Relaxed crystal structures

Pb3SiO5 (R3), relaxed in r2SCAN+rVV10:
{"group": "R3", "cell": {"a": 7.365, "c": 8.975}, "sites": [["Pb", "9b", 0.3339, 0.1691, 0.68], ["Si", "3a", 0, 0, -0.0069], ["O", "3a", 0, 0, 0.1725], ["O", "3a", 0, 0, 0.5812], ["O", "9b", 0.2054, -0.0054, 0.9247]]}

Pb2BeO3 (R32), relaxed in r2SCAN+rVV10:
{"group": "R32", "cell": {"a": 5.198, "c": 14.69}, "sites": [["Pb", "6c", 0, 0, 0.2504], ["Be", "3a", 0, 0, 0], ["O", "9d", 0.296, 0, 0]]}

Pb2SiO4 (C2), relaxed in r2SCAN+rVV10:
{"group": "C2", "cell": {"a": 8.802, "b": 6.396, "c": 4.693, "beta": 113.39}, "sites": [["Pb", "4c", 0.6986, 0.96, 0.2578], ["Si", "2a", 0, -0.0313, 0], ["O", "4c", 0.8689, 0.1192, 0.0753], ["O", "4c", 0.103, 0.8224, 0.2999]]}

PbBeO2 (C2221), relaxed in r2SCAN+rVV10:
{"group": "C222_1", "cell": {"a": 3.898, "b": 14.796, "c": 3.727}, "sites": [["Pb", "4b", 0, 0.154, 0.25], ["Be", "4a", 0.7157, 0, 0], ["O", "4b", 0, 0.9376, 0.25], ["O", "4b", 0, 0.5689, 0.25]]}

Pb2SiO4 (C2), relaxed in r2SCAN+rVV10:
{"group": "C2", "cell": {"a": 9.375, "b": 6.333, "c": 5.5, "beta": 124.11}, "sites": [["Pb", "4c", 0.2289, 0, 0.7294], ["Si", "2a", 0, 0.9587, 0], ["O", "4c", 0.0043, 0.0997, 0.254], ["O", "4c", 0.1789, 0.8256, 0.1576]]}

Pb3SiO5 (P1), relaxed in r2SCAN+rVV10:
{"group": "P1", "cell": {"a": 5.24, "b": 5.164, "c": 5.334, "alpha": 87.37, "beta": 93.26, "gamma": 94.44}, "sites": [["Pb", "1a", 0.5, 0.981, 0.524], ["Pb", "1a", 0.9937, 0.5307, 0.5748], ["Pb", "1a", 0.5093, 0.4985, 0.0609], ["Si", "1a", -0.0243, 0.031, 0.0408], ["O", "1a", 0.2854, 0.0547, 0.1024], ["O", "1a", 0.8212, 0.8721, 0.2667], ["O", "1a", -0.1051, 0.8811, 0.7808], ["O", "1a", 0.8836, 0.3281, 0.9941], ["O", "1a", 0.5894, 0.4052, 0.4773]]}

Pb3GeO5 (P1), relaxed in r2SCAN+rVV10:
{"group": "P1", "cell": {"a": 5.32, "b": 5.218, "c": 5.424, "alpha": 86.91, "beta": 92.76, "gamma": 94.05}, "sites": [["Pb", "1a", 0.5, 0.981, 0.524], ["Pb", "1a", 0.9907, 0.5288, 0.5683], ["Pb", "1a", 0.5141, 0.5045, 0.065], ["Ge", "1a", 0.9811, 0.0318, 0.035], ["O", "1a", 0.3064, 0.0503, 0.1055], ["O", "1a", 0.8057, 0.8529, 0.2615], ["O", "1a", 0.8978, 0.8904, 0.7525], ["O", "1a", 0.8903, 0.3516, 0.9872], ["O", "1a", 0.5949, 0.3976, 0.4712]]}

Pb3WO6 (Cm), relaxed in r2SCAN+rVV10:
{"group": "Cm", "cell": {"a": 8.277, "b": 7.678, "c": 5.191, "beta": 92.64}, "sites": [["Pb", "2a", 0, 0, 0], ["Pb", "4b", 0.2223, 0.2712, 0.4778], ["W", "2a", 0.3903, 0, 0.0165], ["O", "2a", 0.1563, 0, 0.3593], ["O", "2a", 0.5194, 0, 0.7602], ["O", "4b", 0.2244, 0.1665, 0.9], ["O", "4b", 0.4686, 0.1776, 0.2349]]}

Pb3TiO5 (P1), relaxed in r2SCAN+rVV10:
{"group": "P1", "cell": {"a": 5.322, "b": 5.339, "c": 5.541, "alpha": 86.62, "beta": 93.04, "gamma": 94.21}, "sites": [["Pb", "1a", 0.5, 0.981, 0.524], ["Pb", "1a", 0.9826, 0.5333, 0.5809], ["Pb", "1a", 0.5084, 0.501, 0.0804], ["Ti", "1a", 0.9749, 0.0337, 0.0434], ["O", "1a", 0.3115, 0.0688, 0.114], ["O", "1a", 0.8056, 0.8526, 0.2818], ["O", "1a", 0.8872, 0.8754, 0.7678], ["O", "1a", 0.8729, 0.3516, 0.9871], ["O", "1a", 0.5956, 0.3879, 0.4741]]}
